Relaxed structures from a DFT study of CH3CH(C)NC(CH3)O adsorbed on Co(0001)

They can include metastable forms and reference structures, such as a clean host or a free molecule. Learned potentials proposed many of the starting structures, and made any amorphous part.

A slab (C5Co64H7NO, net moment 102.5 μB), relaxed in rev-vdW-DF2 with the first 32 atoms held:
78
Lattice="9.913 0 0 -4.9565 8.5849 0 0 0 25" pbc="T T F"
Co 0 1.431 6
Co 2.478 1.431 6
Co 4.957 1.431 6
Co 7.435 1.431 6
Co -1.239 3.577 6
Co 1.239 3.577 6
Co 3.717 3.577 6
Co 6.196 3.577 6
Co -2.478 5.723 6
Co 0 5.723 6
Co 2.478 5.723 6
Co 4.957 5.723 6
Co -3.717 7.87 6
Co -1.239 7.87 6
Co 1.239 7.87 6
Co 3.717 7.87 6
Co 1.239 0.715 8.001
Co 3.717 0.715 8.001
Co 6.196 0.715 8.001
Co 8.674 0.715 8.001
Co 0 2.862 8.001
Co 2.478 2.862 8.001
Co 4.957 2.862 8.001
Co 7.435 2.862 8.001
Co -1.239 5.008 8.001
Co 1.239 5.008 8.001
Co 3.717 5.008 8.001
Co 6.196 5.008 8.001
Co -2.478 7.154 8.001
Co 0 7.154 8.001
Co 2.478 7.154 8.001
Co 4.957 7.154 8.001
Co -0.004 1.427 10.018
Co 2.492 1.451 10.022
Co -1.262 3.576 10.002
Co 1.261 3.574 10.028
Co -2.478 5.713 10.028
Co 0.003 5.715 10.029
Co 2.485 5.727 10.034
Co 4.954 5.711 10.037
Co -3.724 7.843 10.002
Co -1.234 7.863 10.02
Co 1.247 7.868 10.037
Co 4.978 1.45 10.061
Co 7.458 1.425 10.056
Co 3.726 3.554 10.087
Co 6.173 3.559 10.065
Co 3.728 7.882 10.059
Co 1.295 0.655 11.926
Co 3.725 0.67 11.932
Co -0.02 2.927 11.945
Co 6.243 0.7 11.98
Co 7.429 2.873 11.972
Co -1.239 5.004 11.965
Co 1.236 5.03 11.962
Co 3.704 5.022 11.972
Co 6.2 5.011 11.975
Co -2.477 7.135 11.961
Co 0.007 7.149 11.969
Co 4.967 7.131 11.978
Co 2.501 7.178 11.984
Co 8.728 0.732 12.143
Co 2.433 2.872 12.053
Co 4.936 2.842 12.172
C 0.213 1.54 13.154
N 2.327 2.334 13.924
O 4.581 2.589 14.086
C 0.999 1.864 14.425
C 3.455 2.247 14.617
H 0.218 3.863 14.718
H 1.128 0.934 15.012
C 0.303 2.923 15.285
H -0.71 2.585 15.546
H 3.734 0.619 15.96
C 3.528 1.7 16.017
H 0.863 3.117 16.212
H 4.366 2.173 16.542
H 2.603 1.845 16.586

A slab (C5Co64H7NO, net moment 102.6 μB), relaxed in rev-vdW-DF2 with the first 32 atoms held:
78
Lattice="9.913 0 0 -4.9565 8.5849 0 0 0 25" pbc="T T F"
Co 0 1.431 6
Co 2.478 1.431 6
Co 4.957 1.431 6
Co 7.435 1.431 6
Co -1.239 3.577 6
Co 1.239 3.577 6
Co 3.717 3.577 6
Co 6.196 3.577 6
Co -2.478 5.723 6
Co 0 5.723 6
Co 2.478 5.723 6
Co 4.957 5.723 6
Co -3.717 7.87 6
Co -1.239 7.87 6
Co 1.239 7.87 6
Co 3.717 7.87 6
Co 1.239 0.715 8.001
Co 3.717 0.715 8.001
Co 6.196 0.715 8.001
Co 8.674 0.715 8.001
Co 0 2.862 8.001
Co 2.478 2.862 8.001
Co 4.957 2.862 8.001
Co 7.435 2.862 8.001
Co -1.239 5.008 8.001
Co 1.239 5.008 8.001
Co 3.717 5.008 8.001
Co 6.196 5.008 8.001
Co -2.478 7.154 8.001
Co 0 7.154 8.001
Co 2.478 7.154 8.001
Co 4.957 7.154 8.001
Co -0.001 1.422 10.034
Co 2.479 1.417 10.029
Co 4.963 1.419 10.041
Co 7.445 1.425 10.033
Co 3.733 3.547 10.001
Co -1.232 3.578 10.024
Co 1.255 3.579 10.019
Co 6.194 3.577 10.035
Co -2.471 5.726 10.026
Co 0.006 5.722 10.034
Co 4.969 5.73 10.031
Co 2.485 5.756 10.037
Co -1.23 7.866 10.039
Co -3.72 7.85 10.052
Co 1.257 7.858 10.066
Co 3.717 7.878 10.1
Co 0.023 2.896 11.949
Co 7.421 2.898 11.947
Co 3.663 4.908 11.926
Co 1.252 0.708 11.956
Co 3.713 0.705 11.982
Co 6.18 0.719 11.969
Co 8.658 0.805 12.026
Co 2.473 2.842 11.957
Co 4.952 2.837 11.985
Co -1.241 5.018 11.969
Co 1.25 5.016 11.963
Co 6.244 4.979 12.036
Co 0.01 7.143 11.988
Co -2.463 7.155 11.979
Co 2.498 7.153 12.126
Co 4.938 7.155 12.105
C 4.909 5.489 13.146
N 3.829 7.301 13.883
O 8.587 0.966 14.009
C 4.386 6.038 14.45
H 2.493 4.99 14.567
C 3.856 8.445 14.59
H 5.237 6.276 15.115
C 3.384 5.158 15.191
H 3.842 4.18 15.406
H 3.073 5.617 16.141
C 4.183 8.484 16.056
H -4.637 8.411 16.185
H 8.812 0.861 16.467
H 3.722 7.659 16.613

A slab (C5Co64H7NO, net moment 102.2 μB), relaxed in rev-vdW-DF2 with the first 32 atoms held:
78
Lattice="9.913 0 0 -4.9565 8.5849 0 0 0 25" pbc="T T F"
Co 0 1.431 6
Co 2.478 1.431 6
Co 4.957 1.431 6
Co 7.435 1.431 6
Co -1.239 3.577 6
Co 1.239 3.577 6
Co 3.717 3.577 6
Co 6.196 3.577 6
Co -2.478 5.723 6
Co 0 5.723 6
Co 2.478 5.723 6
Co 4.957 5.723 6
Co -3.717 7.87 6
Co -1.239 7.87 6
Co 1.239 7.87 6
Co 3.717 7.87 6
Co 1.239 0.715 8.001
Co 3.717 0.715 8.001
Co 6.196 0.715 8.001
Co 8.674 0.715 8.001
Co 0 2.862 8.001
Co 2.478 2.862 8.001
Co 4.957 2.862 8.001
Co 7.435 2.862 8.001
Co -1.239 5.008 8.001
Co 1.239 5.008 8.001
Co 3.717 5.008 8.001
Co 6.196 5.008 8.001
Co -2.478 7.154 8.001
Co 0 7.154 8.001
Co 2.478 7.154 8.001
Co 4.957 7.154 8.001
Co 0.016 1.42 10.042
Co 4.956 1.427 10.033
Co 7.438 1.438 10.034
Co -1.246 3.567 10.023
Co 1.252 3.573 10.013
Co 3.725 3.574 10.034
Co 6.199 3.574 10.044
Co -2.474 5.739 10.04
Co 0.007 5.718 10.024
Co 2.484 5.724 10.032
Co 4.962 5.718 10.032
Co -1.245 7.861 10.044
Co 1.248 7.87 10.029
Co 3.732 7.868 10.021
Co 2.462 1.424 10.056
Co -3.694 7.872 10.085
Co -1.222 4.982 11.949
Co 3.732 0.728 11.961
Co 6.195 0.716 11.974
Co 8.605 0.689 12.01
Co 0.001 2.937 11.989
Co 2.494 2.881 11.964
Co 4.958 2.856 11.98
Co 7.425 2.862 11.992
Co 1.248 5.002 11.965
Co 3.711 5.006 11.978
Co 6.192 4.991 11.966
Co 4.932 7.125 11.954
Co 0.034 7.151 11.957
Co 2.486 7.157 11.972
Co -2.435 7.111 12.068
Co 1.249 0.694 12.151
C -0.187 1.573 13.167
O -2.365 7.014 14.033
N 1.382 0.335 14.057
C 0.33 1.232 14.551
C -3.071 7.873 14.677
H 1.632 2.946 14.771
H 9.476 0.684 15.133
C 0.846 2.429 15.343
H 0.026 3.142 15.52
C -3.285 7.607 16.142
H 1.259 2.113 16.312
H -3.809 6.646 16.255
H -2.306 7.505 16.631
H -3.859 8.394 16.643

A slab (C5Co64H7NO, net moment 102.5 μB), relaxed in rev-vdW-DF2 with the first 32 atoms held:
78
Lattice="9.913 0 0 -4.9565 8.5849 0 0 0 25" pbc="T T F"
Co 0 1.431 6
Co 2.478 1.431 6
Co 4.957 1.431 6
Co 7.435 1.431 6
Co -1.239 3.577 6
Co 1.239 3.577 6
Co 3.717 3.577 6
Co 6.196 3.577 6
Co -2.478 5.723 6
Co 0 5.723 6
Co 2.478 5.723 6
Co 4.957 5.723 6
Co -3.717 7.87 6
Co -1.239 7.87 6
Co 1.239 7.87 6
Co 3.717 7.87 6
Co 1.239 0.715 8.001
Co 3.717 0.715 8.001
Co 6.196 0.715 8.001
Co 8.674 0.715 8.001
Co 0 2.862 8.001
Co 2.478 2.862 8.001
Co 4.957 2.862 8.001
Co 7.435 2.862 8.001
Co -1.239 5.008 8.001
Co 1.239 5.008 8.001
Co 3.717 5.008 8.001
Co 6.196 5.008 8.001
Co -2.478 7.154 8.001
Co 0 7.154 8.001
Co 2.478 7.154 8.001
Co 4.957 7.154 8.001
Co 0.002 1.436 10.018
Co 4.965 1.436 10.028
Co 2.498 1.45 10.002
Co 7.425 1.451 10.001
Co 3.727 3.585 10.037
Co 0.005 5.718 10.037
Co 2.478 5.716 10.034
Co -3.728 7.848 10.022
Co -1.231 7.869 10.02
Co 1.247 7.871 10.029
Co 3.731 7.852 10.028
Co -1.223 3.56 10.055
Co 1.233 3.562 10.058
Co 6.2 3.605 10.064
Co -2.484 5.696 10.061
Co 4.981 5.728 10.087
Co 1.32 0.697 11.925
Co 8.606 0.7 11.945
Co -2.436 7.17 11.933
Co 3.735 0.724 11.961
Co 6.199 0.718 11.965
Co 2.503 2.864 11.978
Co 4.955 2.856 11.975
Co 7.421 2.861 11.972
Co -1.202 4.975 11.98
Co 1.23 4.976 11.984
Co 3.698 5.013 11.972
Co 2.458 7.145 11.962
Co 0.007 7.15 11.969
Co 0.013 2.806 12.143
Co 4.926 7.189 12.052
Co 6.202 5.034 12.172
C 0.012 1.191 13.153
N 5.34 7.548 13.924
O 6.232 5.463 14.086
C 0.127 0.349 14.425
C 5.969 6.61 14.618
H 7.919 0.025 14.725
H 0.998 0.704 15.008
C 8.777 0.422 15.289
H 8.563 1.469 15.549
C -3.443 6.805 16.023
H -2.363 7.02 15.98
H 3.937 8.426 16.215
H 6.343 5.868 16.58
H -3.941 7.623 16.555

A slab (C5Co64H7NO, net moment 102.3 μB), relaxed in rev-vdW-DF2 with the first 32 atoms held:
78
Lattice="9.913 0 0 -4.9565 8.5849 0 0 0 25" pbc="T T F"
Co 0 1.431 6
Co 2.478 1.431 6
Co 4.957 1.431 6
Co 7.435 1.431 6
Co -1.239 3.577 6
Co 1.239 3.577 6
Co 3.717 3.577 6
Co 6.196 3.577 6
Co -2.478 5.723 6
Co 0 5.723 6
Co 2.478 5.723 6
Co 4.957 5.723 6
Co -3.717 7.87 6
Co -1.239 7.87 6
Co 1.239 7.87 6
Co 3.717 7.87 6
Co 1.239 0.715 8.001
Co 3.717 0.715 8.001
Co 6.196 0.715 8.001
Co 8.674 0.715 8.001
Co 0 2.862 8.001
Co 2.478 2.862 8.001
Co 4.957 2.862 8.001
Co 7.435 2.862 8.001
Co -1.239 5.008 8.001
Co 1.239 5.008 8.001
Co 3.717 5.008 8.001
Co 6.196 5.008 8.001
Co -2.478 7.154 8.001
Co 0 7.154 8.001
Co 2.478 7.154 8.001
Co 4.957 7.154 8.001
Co 0.001 1.419 10.024
Co 2.491 1.424 10.032
Co 4.961 1.428 10.043
Co 7.437 1.428 10.033
Co -1.233 3.571 10.032
Co 1.245 3.569 10.029
Co 3.722 3.579 10.033
Co 6.198 3.571 10.035
Co -2.478 5.713 10.014
Co 0.004 5.72 10.024
Co 2.485 5.732 10.046
Co -3.727 7.859 10.042
Co -1.234 7.879 10.023
Co 1.259 7.859 10.041
Co 4.969 5.739 10.056
Co 3.719 7.847 10.085
Co -0.028 7.152 11.949
Co 3.73 0.724 11.991
Co 6.187 0.728 11.968
Co 8.666 0.749 11.954
Co 1.262 0.781 12.014
Co 0.004 2.851 11.974
Co 2.481 2.86 11.971
Co 4.955 2.863 11.98
Co 7.443 2.868 11.978
Co -1.241 5.004 11.965
Co 1.226 4.981 11.958
Co 3.727 4.986 11.961
Co 6.212 4.982 11.966
Co -2.414 7.121 11.987
Co 2.419 7.141 12.068
Co 4.933 7.146 12.154
C -3.511 7.951 13.172
O 2.294 7.138 14.033
N 4.552 7.199 14.061
C -4.059 7.667 14.556
C 3.394 7.306 14.678
H -3.217 5.685 14.765
H 0.801 0.016 15.142
C -3.273 6.622 15.341
H -2.248 6.981 15.516
C 3.275 7.652 16.137
H 7.845 0.094 16.227
H 6.164 6.415 16.311
H 2.539 6.982 16.601
H 4.226 7.581 16.674
